Relaxed surfaces of BiLuBaSrO6 (F-43m)

Miller indices refer to the conventional cell with roughly a = 8.5 Å. A slab's termination, or an adsorbate's site, needn't be the most stable one. Unless it was free, the lattice is the bulk crystal's, which may come from another functional.

A (100) slab (3 Ba, 3 Bi, 3 Lu, 18 O and 3 Sr atoms), relaxed in r2SCAN with the first 10 atoms held:
30
Lattice="5.9921 0 0 0 5.9921 0 0 0 26.4318" pbc="T T F"
Lu 0 0 12.137
O 1.526 1.526 12.137
O 4.466 1.526 12.137
Bi 2.996 2.996 12.137
O 1.526 4.466 12.137
O 4.466 4.466 12.137
O 2.996 2.996 14.216
O 0 0 14.295
Ba 2.996 0 14.256
Sr 0 2.996 14.256
Lu 2.996 2.996 7.938
Bi 0 0 7.987
O 1.488 1.446 8.003
O 4.504 1.446 8.003
O 1.488 4.547 8.003
O 4.504 4.547 8.003
Sr 2.996 0 9.858
O 0 0 10.007
Ba 0 2.996 10.016
O 2.996 2.996 10.007
Bi 0 0 16.39
O 1.481 1.462 16.375
O 4.511 1.462 16.375
Lu 2.996 2.996 16.445
O 1.481 4.53 16.375
O 4.511 4.53 16.375
Sr 2.996 0 18.101
Ba 0 2.996 18.384
O 0 0 18.47
O 2.996 2.996 18.553

A (110) slab (4 Ba, 4 Bi, 4 Lu, 24 O and 4 Sr atoms), relaxed in r2SCAN with the first 16 atoms held:
40
Lattice="5.9921 0 0 0 8.4741 0 0 0 27.8396" pbc="T T F"
Bi 0 0 12.422
O 0 2.079 12.422
Ba 2.996 2.119 12.422
Lu 0 4.237 12.422
O 0 6.395 12.422
Sr 2.996 6.356 12.422
O 1.47 0 13.892
O 4.522 0 13.892
O 1.526 4.237 13.947
O 4.466 4.237 13.947
Lu 2.996 0 15.418
Sr 0 2.119 15.418
O 2.996 2.158 15.418
Bi 2.996 4.237 15.418
O 2.996 6.316 15.418
Ba 0 6.356 15.418
O 4.743 4.182 8.337
O 0.858 0.177 8.517
Lu 2.667 0.025 9.415
O 2.848 6.315 9.361
Ba 5.909 6.434 9.366
Sr 5.802 2.073 9.484
Bi 3.099 4.233 9.49
O 3.13 2.132 9.553
O 1.239 4.132 10.482
O 4.647 0 10.794
O 4.127 4.39 11.239
O 1.749 8.378 11.255
O 4.861 0.153 16.601
O 1.247 4.141 16.584
O 4.341 4.237 17.045
O 1.757 8.37 17.357
O 5.858 6.369 18.287
Lu 0.329 4.262 18.424
Sr 3.187 6.31 18.356
Bi 5.889 8.47 18.35
O 0.148 2.078 18.479
Ba 3.08 2.197 18.473
O 2.139 4.414 19.323
O 4.245 8.419 19.503

A (311) slab (4 Ba, 4 Bi, 4 Lu, 24 O and 4 Sr atoms), relaxed in r2SCAN with the first 15 atoms held:
40
Lattice="5.9921 0 0 -2.9961 9.9368 0 0 0 25.3932" pbc="T T F"
Lu 2.996 8.13 11.106
O 0 4.533 11.709
Sr 2.996 4.517 11.744
O -1.47 9.51 11.756
O 1.47 9.51 11.756
Bi 2.996 0.903 12.383
O 1.526 2.233 13.01
O 4.466 2.233 13.01
Ba 0 7.227 13.022
O 2.996 7.21 13.057
Lu 0 3.613 13.661
Sr 0 0 14.299
O 2.996 0.017 14.264
O 1.526 4.993 14.311
O 4.466 4.993 14.311
O 2.235 0.894 7.922
O 3.758 0.894 7.922
Ba 2.996 6.605 8.146
O 0 6.691 8.149
Lu 2.996 2.767 8.674
O 1.482 4.115 9.094
O 4.51 4.115 9.094
Sr 0 8.915 9.226
O 2.996 8.899 9.166
Bi 0 5.422 9.781
Ba 0 1.503 10.075
O 2.996 1.987 10.594
O -1.532 6.624 10.598
O 1.532 6.624 10.598
Bi 2.996 6.367 15.013
Ba 2.996 2.863 15.447
O -1.41 7.628 15.63
O 1.41 7.628 15.63
O 0 3.092 15.96
Lu 0 9.173 16.125
Sr 0 5.562 16.337
O 1.461 0.67 16.602
O 4.531 0.67 16.602
O 2.996 5.242 16.736
Bi 0 1.727 17.519

A (210) slab (6 Ba, 6 Bi, 6 Lu, 36 O and 6 Sr atoms), relaxed in r2SCAN with the first 20 atoms held:
60
Lattice="8.4741 0 0 -4.2371 9.4744 0 0 0 26.2743" pbc="T T F"
O 0 0.035 11.725
Ba -2.119 4.737 11.707
Sr 2.119 4.737 11.707
O 0 9.439 11.69
O 0 6.65 12.62
Bi 0 1.895 12.655
O 2.079 1.895 12.655
Lu 4.237 1.895 12.655
O 6.395 1.895 12.655
O 4.237 6.615 12.69
O 0 3.755 13.585
O 4.237 3.825 13.62
Sr -2.119 8.527 13.602
Ba 2.119 8.527 13.602
O 0 0.965 14.515
O -2.158 5.685 14.55
Lu 0 5.685 14.55
O 2.158 5.685 14.55
Bi 4.237 5.685 14.55
O 4.237 0.93 14.585
Ba 2.155 6.695 8.161
O 4.383 1.774 8.349
Sr -2.172 6.701 8.434
O -0.178 1.668 8.468
O 2.163 3.997 8.5
O 6.315 4.192 8.61
O 4.272 8.225 8.723
O -0.04 8.372 8.822
Lu -0.022 3.63 8.909
Bi 4.247 3.682 8.922
Sr 6.4 0.657 9.456
O 4.203 5.696 9.475
Ba 2.016 0.823 9.556
O 0.007 5.731 9.678
O 2.092 7.509 10.67
O -2.105 7.487 10.758
Bi 0 7.587 10.761
Lu 4.222 7.617 10.8
O 0.132 3.121 10.909
O 4.092 3.234 10.89
O -0.087 7.705 15.244
O 4.301 7.646 15.273
Sr 6.359 2.491 15.402
Ba 2.109 2.735 15.462
O 2.094 9.421 16.175
O 2.152 0.049 16.321
O 4.142 4.972 16.536
Bi 0.007 9.451 16.467
Lu 4.232 9.466 16.568
O 0.12 5.043 16.684
O 4.402 2.011 17.109
O -0.15 2.136 17.095
Sr 2.092 6.816 17.163
Ba -2.09 6.782 17.329
O 4.13 7.902 17.979
O 0.113 8.156 18.031
Lu 4.259 3.733 18.162
Bi -0.004 3.772 18.303
O 2.188 3.872 18.428
O 6.297 4.123 18.453

A (210) slab (6 Ba, 6 Bi, 6 Lu, 36 O and 6 Sr atoms), relaxed in r2SCAN with the first 20 atoms held:
60
Lattice="8.4741 0 0 -4.2371 9.4744 0 0 0 26.2743" pbc="T T F"
O 0 0.035 11.725
Ba -2.119 4.737 11.707
Sr 2.119 4.737 11.707
O 0 9.439 11.69
O 0 6.65 12.62
Bi 0 1.895 12.655
O 2.079 1.895 12.655
Lu 4.237 1.895 12.655
O 6.395 1.895 12.655
O 4.237 6.615 12.69
O 0 3.755 13.585
O 4.237 3.825 13.62
Sr -2.119 8.527 13.602
Ba 2.119 8.527 13.602
O 0 0.965 14.515
O -2.158 5.685 14.55
Lu 0 5.685 14.55
O 2.158 5.685 14.55
Bi 4.237 5.685 14.55
O 4.237 0.93 14.585
Ba 2.154 6.696 8.161
O 4.374 1.774 8.345
Sr -2.172 6.697 8.435
O -0.186 1.666 8.47
O 2.159 3.999 8.501
O 6.312 4.19 8.609
O 4.276 8.225 8.724
O -0.033 8.377 8.824
Lu -0.025 3.629 8.911
Bi 4.244 3.682 8.92
Sr 6.388 0.659 9.458
O 4.201 5.696 9.475
Ba 2.01 0.82 9.551
O 0.002 5.733 9.674
O 2.092 7.505 10.671
O -2.105 7.486 10.756
Bi -0.001 7.587 10.761
Lu 4.221 7.616 10.801
O 0.131 3.122 10.911
O 4.094 3.233 10.888
O -0.093 7.709 15.239
O 4.305 7.646 15.27
Sr 6.361 2.497 15.395
Ba 2.107 2.733 15.459
O 2.094 9.436 16.169
O 2.153 0.055 16.328
O 4.16 4.959 16.527
Bi 0.01 9.446 16.469
Lu 4.226 9.459 16.572
O 0.092 5.039 16.678
O 4.397 2.004 17.124
O -0.146 2.137 17.096
Sr 2.099 6.762 17.204
Ba -2.095 6.778 17.332
O 4.119 7.905 17.985
O 0.123 8.147 18.027
Lu 4.266 3.735 18.165
Bi -0.011 3.779 18.31
O 2.188 4.017 18.423
O 6.296 4.193 18.486
